Relaxed structures from a DFT study of SiI2 adsorbed on Ni/Si-terminated NiSi(010) (axes b < a < c)

They can include metastable forms and reference structures, such as a clean host or a free molecule. Learned potentials proposed many of the starting structures, and made any amorphous part.

A slab (I2Ni40Si41), relaxed in rev-vdW-DF2 with the first 32 atoms held:
83
Lattice="11.2008 0 0 -5.6004 10.3126 0 0 0 22.5" pbc="T T F"
Ni 1.742 0.04 6
Ni 7.342 0.04 6
Si -0.473 0.931 6
Si 5.128 0.931 6
Ni 1.058 2.618 6
Ni 6.659 2.618 6
Si 3.273 3.509 6
Si 8.873 3.509 6
Ni 1.742 5.196 6
Ni 7.343 5.196 6
Si -0.473 6.087 6
Si 5.128 6.087 6
Ni 1.058 7.774 6
Ni 6.659 7.774 6
Si -2.328 8.666 6
Si 3.273 8.666 6
Si 2.328 1.647 7.682
Si 7.928 1.647 7.682
Ni -1.058 2.538 7.682
Ni 4.542 2.538 7.682
Si 0.473 4.225 7.682
Si 6.073 4.225 7.682
Ni -1.742 5.117 7.682
Ni 3.858 5.117 7.682
Si -3.273 6.803 7.682
Si 2.328 6.803 7.682
Ni -1.058 7.695 7.682
Ni 4.542 7.695 7.682
Si 0.473 9.382 7.682
Si 6.073 9.382 7.682
Ni -1.742 10.273 7.682
Ni 3.858 10.273 7.682
Ni 1.734 0.052 9.348
Si -0.457 0.927 9.342
Si 5.145 0.954 9.342
Si 8.819 3.49 9.318
Ni 1.772 5.205 9.341
Si -0.398 6.101 9.286
Si -2.357 8.691 9.306
Ni 7.361 0.053 9.367
Ni 1.076 2.639 9.39
Ni 6.644 2.636 9.36
Si 3.283 3.516 9.358
Ni 7.315 5.203 9.376
Si 5.114 6.086 9.366
Ni 1.089 7.793 9.362
Ni 6.627 7.784 9.35
Si 3.287 8.642 9.382
Ni -1.721 5.137 10.839
Ni -1.07 2.544 10.948
Ni -1.065 7.718 10.913
Si 2.333 1.611 11.046
Si 0.452 4.286 11.041
Si -3.224 6.851 10.963
Si 6.037 9.342 11.036
Si 0.472 9.379 11.007
Ni -1.712 10.278 10.989
Ni 3.857 10.27 11.02
Si 7.928 1.69 11.088
Ni 4.522 2.551 11.057
Si 6.104 4.18 11.119
Ni 3.886 5.098 11.056
Si 2.286 6.707 11.111
Ni 4.499 7.645 11.134
Ni 1.747 0.022 12.549
Ni 0.964 2.635 12.499
Ni 7.524 5.274 12.487
Ni 7.337 0.072 12.559
Si -0.403 0.866 12.645
Si 5.25 0.929 12.594
Si 3.054 3.468 12.636
Si 8.945 3.524 12.638
Si -0.628 6.101 12.63
Ni 0.954 7.801 12.558
Ni 6.758 7.816 12.567
Si 3.114 8.636 12.646
Si 5.357 6.064 12.696
Si -2.305 8.626 12.679
Ni 6.755 2.687 12.788
Ni 1.538 5.255 12.776
Si 4.331 4.569 14.202
I 2.317 5.777 15.3
I 6.147 3.186 15.437

A slab (I2Ni40Si41), relaxed in rev-vdW-DF2 with the first 32 atoms held:
83
Lattice="11.2008 0 0 -5.6004 10.3126 0 0 0 22.5" pbc="T T F"
Ni 1.742 0.04 6
Ni 7.342 0.04 6
Si -0.473 0.931 6
Si 5.128 0.931 6
Ni 1.058 2.618 6
Ni 6.659 2.618 6
Si 3.273 3.509 6
Si 8.873 3.509 6
Ni 1.742 5.196 6
Ni 7.343 5.196 6
Si -0.473 6.087 6
Si 5.128 6.087 6
Ni 1.058 7.774 6
Ni 6.659 7.774 6
Si -2.328 8.666 6
Si 3.273 8.666 6
Si 2.328 1.647 7.682
Si 7.928 1.647 7.682
Ni -1.058 2.538 7.682
Ni 4.542 2.538 7.682
Si 0.473 4.225 7.682
Si 6.073 4.225 7.682
Ni -1.742 5.117 7.682
Ni 3.858 5.117 7.682
Si -3.273 6.803 7.682
Si 2.328 6.803 7.682
Ni -1.058 7.695 7.682
Ni 4.542 7.695 7.682
Si 0.473 9.382 7.682
Si 6.073 9.382 7.682
Ni -1.742 10.273 7.682
Ni 3.858 10.273 7.682
Si 5.167 0.897 9.321
Si 3.205 3.517 9.294
Si 5.164 6.124 9.316
Ni 1.738 0.049 9.362
Ni 7.354 0.052 9.368
Si -0.494 0.939 9.382
Ni 1.025 2.624 9.361
Ni 6.686 2.621 9.371
Si 8.889 3.515 9.365
Ni 1.717 5.217 9.363
Ni 7.375 5.206 9.364
Si -0.5 6.084 9.381
Ni 1.039 7.783 9.361
Ni 6.673 7.803 9.357
Si -2.325 8.655 9.358
Si 3.277 8.706 9.354
Ni 4.525 2.515 10.837
Ni 3.865 5.143 10.899
Si 2.353 1.673 11.036
Si 0.479 4.199 11.047
Si 6.001 4.252 10.962
Si 2.351 6.836 11.013
Ni 4.525 7.739 11
Si 0.445 9.355 11.038
Ni -1.736 10.255 10.995
Ni 9.502 0.001 11.129
Si 7.9 1.624 11.103
Ni -1.096 2.55 11.103
Ni -1.711 5.09 11.133
Si -3.268 6.781 11.054
Ni -1.09 7.668 11.09
Si 6.095 9.39 11.061
Ni 6.452 2.667 12.504
Ni 1.895 5.177 12.515
Ni 7.194 5.25 12.548
Ni 7.271 0.047 12.597
Ni 1.814 0.093 12.592
Si 3.443 3.465 12.622
Ni 1.079 7.785 12.576
Ni 6.623 7.78 12.567
Si 5.107 0.869 12.675
Si -0.253 0.989 12.659
Ni 1.202 2.73 12.733
Si 8.59 3.494 12.656
Si 5.066 6.076 12.666
Si -2.436 8.611 12.709
Si 3.195 8.647 12.69
Si -0.367 6.06 12.762
Si 0.401 4.314 14.166
I 9.03 2.95 15.142
I 1.448 5.047 16.301

A slab (I2Ni40Si41), relaxed in rev-vdW-DF2 with the first 32 atoms held:
83
Lattice="11.2008 0 0 -5.6004 10.3126 0 0 0 22.5" pbc="T T F"
Ni 1.742 0.04 6
Ni 7.342 0.04 6
Si -0.473 0.931 6
Si 5.128 0.931 6
Ni 1.058 2.618 6
Ni 6.659 2.618 6
Si 3.273 3.509 6
Si 8.873 3.509 6
Ni 1.742 5.196 6
Ni 7.343 5.196 6
Si -0.473 6.087 6
Si 5.128 6.087 6
Ni 1.058 7.774 6
Ni 6.659 7.774 6
Si -2.328 8.666 6
Si 3.273 8.666 6
Si 2.328 1.647 7.682
Si 7.928 1.647 7.682
Ni -1.058 2.538 7.682
Ni 4.542 2.538 7.682
Si 0.473 4.225 7.682
Si 6.073 4.225 7.682
Ni -1.742 5.117 7.682
Ni 3.858 5.117 7.682
Si -3.273 6.803 7.682
Si 2.328 6.803 7.682
Ni -1.058 7.695 7.682
Ni 4.542 7.695 7.682
Si 0.473 9.382 7.682
Si 6.073 9.382 7.682
Ni -1.742 10.273 7.682
Ni 3.858 10.273 7.682
Ni 7.364 0.038 9.323
Si 5.195 0.929 9.274
Ni 6.659 2.659 9.3
Si 3.228 3.518 9.312
Si 5.158 6.147 9.329
Ni 1.054 7.765 9.341
Si -2.36 8.653 9.339
Ni 1.724 0.057 9.425
Si -0.468 0.918 9.376
Ni 1.032 2.623 9.35
Si 8.879 3.529 9.359
Ni 1.717 5.189 9.388
Ni 7.366 5.229 9.392
Si -0.467 6.037 9.372
Ni 6.661 7.811 9.377
Si 3.275 8.657 9.355
Ni 4.552 2.537 10.877
Ni 3.883 5.153 10.918
Ni -1.691 10.294 10.877
Si 7.834 1.648 10.985
Si 2.375 1.751 11.04
Ni -1.131 2.486 11.017
Si 6.055 4.219 11
Si 2.315 6.8 11.019
Ni -1.042 7.665 10.967
Si 0.48 9.391 11.004
Ni 3.834 10.27 11.009
Ni -1.694 5.077 11.124
Si -3.255 6.821 11.111
Ni 4.522 7.732 11.096
Si 6.042 9.416 11.137
Si 0.533 4.027 11.171
Ni 1.966 0.081 12.468
Ni 7.365 0.099 12.639
Si 5.133 0.822 12.632
Ni 6.504 2.637 12.575
Ni 1.857 5.189 12.554
Ni 7.308 5.197 12.569
Si -0.29 6.028 12.629
Si 5.219 6.06 12.613
Ni 1.016 7.826 12.562
Si -2.219 8.657 12.648
Si 8.711 3.446 12.721
Si 3.572 3.586 12.695
Ni 6.749 7.863 12.741
Si 3.124 8.601 12.686
Ni 1.476 2.655 12.903
Si 9.379 1.189 13.069
Si 0.344 0.752 13.802
I 5.866 8.839 15.225
I 0.635 2.825 15.402
